Relaxed structures from a DFT study of these cases, among others:
- the added Al atom (originally bonded to 5 F) carrying 2 Br (the surface has 2 F fewer) on α-AlF3(01-12) with one added AlF3 unit
- the added Al atom (originally bonded to 5 F) carrying 3 Br (the surface has 3 F fewer) on α-AlF3(01-12) with one added AlF3 unit
- the etch reaction AlF3(s) + 3 HBr(g) → AlBr3(g) + 3 HF(g) of bulk AlF3 (R-3c)
- the reaction Al* + 3 F* + 3 HBr(g) → AlBr3(g) + 3 HF(g) at the added Al atom (originally bonded to 5 F) on α-AlF3(01-12) with one added AlF3 unit
- the reaction Al* + 3 F* → AlF3(g) at the added Al atom (originally bonded to 5 F) on α-AlF3(01-12) with one added AlF3 unit
- the reaction AlBr3* → AlBr3(g) at the added Al atom (originally bonded to 5 F) on α-AlF3(01-12) with one added AlF3 unit
- the reaction AlBr2* + F* + HBr(g) → AlBr3* + HF(g) at the added Al atom (originally bonded to 5 F) on α-AlF3(01-12) with one added AlF3 unit
- the reaction Al* + 3 F* + 3 SiBr4(g) → AlBr3(g) + 3 SiFBr3(g) at the added Al atom (originally bonded to 5 F) on α-AlF3(01-12) with one added AlF3 unit

They can include metastable forms and reference structures, such as a clean host or a free molecule. Learned potentials proposed many of the starting structures, and made any amorphous part.

A slab (49 Al, 3 Br and 144 F atoms), relaxed in r2SCAN+rVV10 with the first 56 atoms held:
196
Lattice="13.872 0 0 0.5614 13.8607 0 0 0 32.5" pbc="T T F"
F 6.68 0.451 6
F 13.616 0.451 6.001
F 3.353 3.916 6
F 10.285 3.914 6.001
F 6.958 7.379 6.001
F 13.898 7.383 6
F 3.633 10.847 6
F 10.57 10.849 6.001
F 1.965 0.369 7.363
F 8.901 0.369 7.363
F 3.991 1.794 7.396
F 10.927 1.794 7.397
F 5.574 3.834 7.363
F 12.509 3.834 7.362
F 0.663 5.26 7.395
F 7.6 5.259 7.396
F 2.246 7.3 7.363
F 9.181 7.299 7.362
F 4.272 8.725 7.396
F 11.207 8.725 7.395
F 5.854 10.765 7.363
F 12.791 10.765 7.363
F 0.944 12.19 7.396
F 7.88 12.19 7.396
Al 0.153 0.141 7.579
Al 7.089 0.141 7.579
Al 3.762 3.606 7.579
Al 10.697 3.606 7.58
Al 0.434 7.072 7.579
Al 7.37 7.071 7.579
Al 4.042 10.536 7.579
Al 10.978 10.537 7.579
Al 3.605 0.18 7.966
Al 10.541 0.18 7.967
Al 0.277 3.646 7.966
Al 7.214 3.645 7.967
Al 3.886 7.111 7.966
Al 10.822 7.111 7.965
Al 0.559 10.576 7.966
Al 7.494 10.576 7.966
F 6.93 1.913 8.076
F 13.866 1.913 8.076
F 2.002 3.298 8.083
F 8.938 3.297 8.086
F 3.603 5.378 8.076
F 10.539 5.378 8.075
F 5.611 6.763 8.085
F 12.546 6.763 8.082
F 7.211 8.843 8.075
F 14.147 8.843 8.077
F 2.283 10.227 8.084
F 9.219 10.228 8.083
F 3.883 12.308 8.076
F 10.819 12.308 8.077
F 5.891 13.693 8.084
F 12.827 13.693 8.084
F 11.082 3.335 9.417
F 0.81 6.808 9.424
F 7.748 6.807 9.42
F 4.416 10.265 9.425
F 11.358 10.269 9.426
F 1.072 13.736 9.418
F 8.004 13.746 9.449
F 4.123 3.359 9.457
F 3.318 0.622 9.605
F 10.259 0.602 9.619
F 6.887 4.064 9.607
F 13.848 4.076 9.615
F 3.576 7.521 9.621
F 10.506 7.534 9.614
F 7.188 10.983 9.62
F 14.121 11.001 9.617
F 9.067 4.064 10.838
F 12.402 0.614 10.928
F 0.662 2.019 10.878
F 7.612 2.006 10.911
F 2.132 4.072 10.933
F 4.275 5.477 10.936
F 11.209 5.478 10.881
F 5.735 7.533 10.884
F 12.669 7.531 10.875
F 0.949 8.95 10.881
F 7.887 8.935 10.899
F 2.412 10.999 10.894
F 9.353 10.982 10.886
F 4.564 12.403 10.86
F 11.526 12.404 10.893
F 5.462 0.585 10.992
Al 0.272 0.278 11.138
Al 10.811 3.736 11.13
Al 0.549 7.211 11.142
Al 7.485 7.2 11.137
Al 4.166 10.67 11.145
Al 11.104 10.669 11.145
Al 7.232 0.259 11.199
Al 3.883 3.737 11.212
Al 3.726 0.272 11.321
Al 7.353 3.743 11.32
Al 10.958 7.207 11.348
Al 10.689 0.273 11.365
Al 0.411 3.751 11.35
Al 4.02 7.21 11.363
Al 0.696 10.677 11.352
Al 7.638 10.663 11.361
F 2.537 13.787 11.533
F 3.476 2.023 11.615
F 10.42 2.04 11.616
F 5.616 3.401 11.619
F 12.525 3.42 11.6
F 7.095 5.506 11.588
F 14.024 5.516 11.613
F 2.262 6.894 11.619
F 9.205 6.877 11.609
F 3.767 8.977 11.615
F 10.712 8.968 11.619
F 5.88 10.34 11.616
F 12.819 10.34 11.617
F 7.386 12.411 11.625
F 14.305 12.44 11.619
F 9.523 13.766 11.58
F 0.082 0.74 12.905
F 7.074 0.654 12.936
F 10.495 4.196 12.87
F 7.178 7.621 12.89
F 14.102 7.685 12.879
F 3.875 11.142 12.894
F 10.795 11.132 12.884
F 7.809 3.575 13.027
F 3.63 4.15 12.965
F 11.068 0.02 13.095
F 0.768 3.476 13.064
F 11.349 6.926 13.069
F 4.41 6.966 13.08
F 1.089 10.399 13.072
F 8.023 10.375 13.083
F 4.459 13.782 13.051
F 4.214 2.057 14.269
F 12.645 4.132 14.393
F 5.765 4.187 14.367
F 0.923 5.627 14.409
F 2.382 7.595 14.416
F 9.325 7.558 14.384
F 4.554 9.079 14.431
F 11.497 9.066 14.407
F 6.018 11.038 14.441
F 12.948 11.035 14.423
F 1.256 12.546 14.366
F 9.088 0.681 14.508
F 11.22 2.147 14.459
Al 10.914 3.876 14.517
Al 0.643 7.36 14.528
Al 7.581 7.36 14.546
Al 4.28 10.81 14.545
Al 11.205 10.804 14.532
F 8.246 12.484 14.45
Al 0.376 0.41 14.576
F 7.884 5.611 14.611
Al 7.357 0.358 14.701
Al 4.012 3.83 14.697
Al 3.92 0.358 14.818
F 2.128 0.618 14.848
Al 7.479 3.849 14.817
F 6.191 13.807 14.75
F 7.024 2.125 14.865
Al 0.535 3.878 14.893
Al 4.14 7.322 14.916
Al 11.089 7.324 14.9
Al 0.845 10.803 14.9
Al 7.795 10.785 14.93
Al 10.828 0.39 14.953
F 2.294 3.526 15.049
F 12.63 0.048 15.102
F 0.187 2.071 15.109
F 9.264 3.533 15.074
F 10.761 5.517 15.129
F 3.817 5.552 15.113
F 5.953 7.028 15.111
F 12.887 7.029 15.107
F 0.518 9.008 15.144
F 7.466 8.988 15.147
F 9.593 10.443 15.12
F 2.644 10.496 15.097
F 11.069 12.446 15.146
F 4.144 12.46 15.22
F 4.456 3.31 16.373
F 4.185 0.89 16.512
F 0.23 4.284 16.478
F 10.764 7.733 16.478
F 3.857 7.759 16.497
F 7.484 11.147 16.522
F 0.576 11.275 16.472
F 10.623 0.789 16.553
Br 7.168 0.443 17.219
Br 7.136 4.021 17.213
Al 5.338 2.084 17.354
Br 4.657 2.194 19.473

A slab (49 Al, 3 Br and 144 F atoms), relaxed in r2SCAN+rVV10 with the first 56 atoms held:
196
Lattice="13.872 0 0 0.5614 13.8607 0 0 0 32.5" pbc="T T F"
F 6.68 0.451 6
F 13.616 0.451 6.001
F 3.353 3.916 6
F 10.285 3.914 6.001
F 6.958 7.379 6.001
F 13.898 7.383 6
F 3.633 10.847 6
F 10.57 10.849 6.001
F 1.965 0.369 7.363
F 8.901 0.369 7.363
F 3.991 1.794 7.396
F 10.927 1.794 7.397
F 5.574 3.834 7.363
F 12.509 3.834 7.362
F 0.663 5.26 7.395
F 7.6 5.259 7.396
F 2.246 7.3 7.363
F 9.181 7.299 7.362
F 4.272 8.725 7.396
F 11.207 8.725 7.395
F 5.854 10.765 7.363
F 12.791 10.765 7.363
F 0.944 12.19 7.396
F 7.88 12.19 7.396
Al 0.153 0.141 7.579
Al 7.089 0.141 7.579
Al 3.762 3.606 7.579
Al 10.697 3.606 7.58
Al 0.434 7.072 7.579
Al 7.37 7.071 7.579
Al 4.042 10.536 7.579
Al 10.978 10.537 7.579
Al 3.605 0.18 7.966
Al 10.541 0.18 7.967
Al 0.277 3.646 7.966
Al 7.214 3.645 7.967
Al 3.886 7.111 7.966
Al 10.822 7.111 7.965
Al 0.559 10.576 7.966
Al 7.494 10.576 7.966
F 6.93 1.913 8.076
F 13.866 1.913 8.076
F 2.002 3.298 8.083
F 8.938 3.297 8.086
F 3.603 5.378 8.076
F 10.539 5.378 8.075
F 5.611 6.763 8.085
F 12.546 6.763 8.082
F 7.211 8.843 8.075
F 14.147 8.843 8.077
F 2.283 10.227 8.084
F 9.219 10.228 8.083
F 3.883 12.308 8.076
F 10.819 12.308 8.077
F 5.891 13.693 8.084
F 12.827 13.693 8.084
F 11.084 3.337 9.417
F 0.809 6.806 9.424
F 7.75 6.808 9.417
F 4.42 10.263 9.419
F 11.358 10.272 9.425
F 1.082 13.735 9.42
F 8.009 13.745 9.449
F 4.119 3.354 9.458
F 3.303 0.62 9.605
F 10.251 0.599 9.62
F 6.893 4.064 9.609
F 13.856 4.072 9.617
F 3.571 7.517 9.619
F 10.509 7.536 9.614
F 7.184 10.997 9.616
F 14.117 11.002 9.615
F 9.07 4.066 10.845
F 12.402 0.608 10.917
F 0.67 2.014 10.884
F 7.61 2.006 10.902
F 2.136 4.066 10.943
F 4.269 5.469 10.945
F 11.212 5.483 10.877
F 5.731 7.529 10.868
F 12.67 7.532 10.879
F 0.947 8.947 10.879
F 7.887 8.948 10.875
F 2.41 10.993 10.88
F 9.351 10.995 10.882
F 4.56 12.404 10.859
F 11.517 12.409 10.896
F 5.46 0.588 10.963
Al 0.274 0.275 11.138
Al 10.814 3.741 11.131
Al 0.549 7.208 11.142
Al 7.484 7.209 11.133
Al 4.164 10.665 11.132
Al 11.1 10.673 11.144
Al 7.227 0.269 11.198
Al 3.886 3.73 11.216
Al 3.731 0.271 11.314
Al 7.355 3.745 11.331
Al 0.694 10.674 11.347
Al 10.686 0.278 11.366
Al 0.415 3.748 11.356
Al 4.021 7.205 11.357
Al 10.956 7.21 11.351
Al 7.637 10.672 11.354
F 3.482 2.015 11.627
F 10.426 2.042 11.614
F 5.613 3.399 11.611
F 12.532 3.417 11.597
F 7.096 5.513 11.589
F 14.028 5.512 11.617
F 2.263 6.892 11.617
F 9.203 6.888 11.609
F 3.769 8.973 11.61
F 10.709 8.974 11.616
F 5.879 10.345 11.61
F 12.816 10.344 11.615
F 7.382 12.423 11.625
F 14.312 12.437 11.617
F 2.545 13.79 11.564
F 9.513 13.785 11.604
F 0.055 0.735 12.899
F 7.016 0.674 12.947
F 10.517 4.203 12.865
F 7.173 7.689 12.862
F 14.113 7.678 12.879
F 3.86 11.138 12.872
F 10.794 11.134 12.886
F 7.785 3.513 13.024
F 3.629 4.1 12.983
F 11.07 0.02 13.093
F 0.776 3.473 13.073
F 11.345 6.939 13.071
F 4.413 6.952 13.07
F 1.082 10.394 13.067
F 8.029 10.405 13.076
F 4.535 13.814 13.051
F 7.902 5.632 14.328
F 11.243 2.143 14.45
F 5.739 4.144 14.375
F 12.657 4.13 14.401
F 0.938 5.618 14.432
F 2.393 7.596 14.42
F 9.336 7.589 14.418
F 4.576 9.057 14.394
F 11.492 9.075 14.418
F 6.006 11.043 14.409
F 12.945 11.036 14.437
F 1.247 12.534 14.368
F 9.085 0.678 14.503
F 4.221 2.048 14.486
Al 10.921 3.88 14.516
Al 0.653 7.353 14.528
Al 7.591 7.353 14.507
Al 4.274 10.773 14.51
Al 11.197 10.809 14.536
F 8.209 12.521 14.482
Al 0.361 0.398 14.563
Al 7.349 0.412 14.695
Al 4.021 3.841 14.72
Al 3.896 0.308 14.818
F 2.12 0.604 14.772
Al 7.502 3.904 14.839
Al 10.827 0.4 14.948
Al 0.538 3.868 14.903
Al 4.164 7.318 14.902
Al 11.094 7.327 14.913
Al 0.842 10.789 14.899
Al 7.779 10.792 14.922
F 6.189 13.851 14.876
F 7.083 2.146 14.968
F 9.296 3.529 15.047
F 12.625 0.04 15.112
F 0.2 2.056 15.112
F 2.305 3.525 15.073
F 10.776 5.526 15.124
F 3.802 5.56 15.101
F 5.972 6.999 15.088
F 12.896 7.024 15.097
F 0.516 9 15.143
F 7.449 8.991 15.115
F 2.645 10.456 15.075
F 9.577 10.466 15.122
F 11.066 12.454 15.144
F 4.115 12.419 15.158
F 7.338 4.36 16.433
F 10.614 0.796 16.549
F 0.233 4.248 16.494
F 10.808 7.74 16.497
F 3.897 7.763 16.484
F 7.432 11.147 16.51
F 0.6 11.256 16.477
F 3.973 0.568 16.607
Br 7.231 0.463 17.347
Br 4.548 3.526 17.261
Al 5.074 1.302 17.79
Br 4.468 0.797 19.865

A slab (49 Al, 3 Br and 144 F atoms), relaxed in r2SCAN+rVV10 with the first 56 atoms held:
196
Lattice="13.872 0 0 0.5614 13.8607 0 0 0 32.5" pbc="T T F"
F 6.68 0.451 6
F 13.616 0.451 6.001
F 3.353 3.916 6
F 10.285 3.914 6.001
F 6.958 7.379 6.001
F 13.898 7.383 6
F 3.633 10.847 6
F 10.57 10.849 6.001
F 1.965 0.369 7.363
F 8.901 0.369 7.363
F 3.991 1.794 7.396
F 10.927 1.794 7.397
F 5.574 3.834 7.363
F 12.509 3.834 7.362
F 0.663 5.26 7.395
F 7.6 5.259 7.396
F 2.246 7.3 7.363
F 9.181 7.299 7.362
F 4.272 8.725 7.396
F 11.207 8.725 7.395
F 5.854 10.765 7.363
F 12.791 10.765 7.363
F 0.944 12.19 7.396
F 7.88 12.19 7.396
Al 0.153 0.141 7.579
Al 7.089 0.141 7.579
Al 3.762 3.606 7.579
Al 10.697 3.606 7.58
Al 0.434 7.072 7.579
Al 7.37 7.071 7.579
Al 4.042 10.536 7.579
Al 10.978 10.537 7.579
Al 3.605 0.18 7.966
Al 10.541 0.18 7.967
Al 0.277 3.646 7.966
Al 7.214 3.645 7.967
Al 3.886 7.111 7.966
Al 10.822 7.111 7.965
Al 0.559 10.576 7.966
Al 7.494 10.576 7.966
F 6.93 1.913 8.076
F 13.866 1.913 8.076
F 2.002 3.298 8.083
F 8.938 3.297 8.086
F 3.603 5.378 8.076
F 10.539 5.378 8.075
F 5.611 6.763 8.085
F 12.546 6.763 8.082
F 7.211 8.843 8.075
F 14.147 8.843 8.077
F 2.283 10.227 8.084
F 9.219 10.228 8.083
F 3.883 12.308 8.076
F 10.819 12.308 8.077
F 5.891 13.693 8.084
F 12.827 13.693 8.084
F 4.116 3.347 9.448
F 11.062 3.351 9.429
F 0.806 6.818 9.416
F 7.751 6.806 9.422
F 4.415 10.265 9.422
F 11.348 10.271 9.424
F 8.03 13.736 9.422
F 1.077 13.762 9.457
F 3.29 0.61 9.608
F 10.237 0.613 9.615
F 13.873 4.031 9.618
F 6.943 4.071 9.621
F 3.561 7.536 9.609
F 10.509 7.533 9.614
F 7.172 10.998 9.615
F 14.117 10.967 9.621
F 5.734 7.531 10.85
F 5.462 0.597 10.859
F 12.397 0.6 10.932
F 7.636 2.014 10.894
F 9.09 4.094 10.942
F 4.279 5.475 10.886
F 11.217 5.489 10.9
F 12.666 7.558 10.899
F 0.938 8.923 10.93
F 7.875 8.952 10.891
F 2.399 10.976 10.891
F 9.331 11.001 10.881
F 4.564 12.397 10.858
F 11.484 12.414 10.875
F 0.688 2.009 11.019
F 2.135 4.051 11.002
Al 7.207 0.281 11.14
Al 0.545 7.195 11.14
Al 7.479 7.207 11.138
Al 4.151 10.668 11.14
Al 11.085 10.679 11.139
Al 0.277 0.251 11.211
Al 3.91 3.729 11.195
Al 10.83 3.744 11.159
Al 3.749 0.265 11.324
Al 10.671 0.286 11.347
Al 4.02 7.206 11.331
Al 7.375 3.745 11.366
Al 0.403 3.75 11.36
Al 10.949 7.222 11.351
Al 0.683 10.653 11.366
Al 7.618 10.681 11.353
F 13.986 5.512 11.524
F 3.511 2.014 11.63
F 10.411 2.051 11.62
F 5.643 3.38 11.584
F 12.533 3.384 11.562
F 7.096 5.508 11.622
F 2.265 6.865 11.597
F 9.196 6.891 11.609
F 3.762 8.974 11.601
F 10.684 8.983 11.61
F 12.796 10.34 11.615
F 5.865 10.352 11.62
F 7.368 12.445 11.615
F 14.309 12.397 11.61
F 2.576 13.772 11.6
F 9.475 13.811 11.603
F 6.873 0.742 12.891
F 3.747 4.162 12.92
F 10.682 4.207 12.94
F 14.114 7.504 12.929
F 7.164 7.676 12.872
F 10.77 11.143 12.876
F 3.837 11.152 12.887
F 13.891 0.581 12.952
F 4.439 6.997 13.032
F 4.742 13.8 13.038
F 10.996 0 13.06
F 7.798 3.472 13.083
F 0.559 3.747 13.137
F 11.321 6.963 13.072
F 1.06 10.329 13.085
F 7.988 10.426 13.083
F 2.147 0.626 14.339
F 4.347 2.084 14.344
F 2.354 7.526 14.342
F 9.023 0.652 14.433
F 11.241 2.155 14.372
F 5.811 4.142 14.392
F 7.91 5.631 14.416
F 9.304 7.617 14.419
F 4.521 9.09 14.408
F 11.452 9.088 14.418
F 12.914 11.019 14.421
F 5.969 11.057 14.45
F 1.241 12.434 14.388
F 8.101 12.562 14.444
Al 7.279 0.439 14.545
Al 7.565 7.356 14.524
Al 4.23 10.827 14.539
Al 11.169 10.826 14.528
Al 10.955 3.871 14.622
Al 0.639 7.297 14.602
Al 0.384 0.295 14.7
F 2.343 3.421 14.728
Al 4.087 3.857 14.668
Al 3.873 0.404 14.794
Al 10.799 0.399 14.884
F 0.126 2.052 14.858
Al 7.524 3.884 14.922
F 3.78 5.582 14.947
Al 4.136 7.333 14.857
Al 11.053 7.355 14.904
Al 0.807 10.75 14.921
Al 7.741 10.801 14.926
Al 0.616 3.737 14.975
F 0.908 5.553 15
F 13.095 13.847 14.989
F 9.32 3.534 15.13
F 12.684 4.087 15.086
F 10.745 5.555 15.103
F 5.94 7.018 15.089
F 12.847 7.016 15.092
F 7.416 9.003 15.13
F 2.627 10.478 15.141
F 9.536 10.488 15.094
F 11.006 12.46 15.139
F 5.637 0.118 15.173
F 7.168 2.08 15.155
F 0.52 8.945 15.163
F 4.115 12.501 15.166
F 3.43 0.975 16.437
F 3.8 7.718 16.441
F 10.551 0.874 16.461
F 7.281 4.322 16.508
F 10.793 7.753 16.498
F 0.474 11.12 16.507
F 7.456 11.212 16.512
F 1.072 3.341 16.718
Br 0.723 0.236 17.135
Br 4.198 3.666 17.116
Al 2.301 2.111 17.42
Br 2.32 2.104 19.668

A molecule (2 Al and 6 Br atoms), relaxed in r2SCAN+rVV10:
8
pbc="F F F"
Al -1.584 0.018 -0.497
Br 0.458 0.95 -1.425
Br -2.413 -1.517 -1.893
Br -2.867 1.664 0.298
Al 1.586 -0.029 0.491
Br 3.019 -1.596 -0.199
Br -0.433 -1.08 1.338
Br 2.233 1.589 1.887
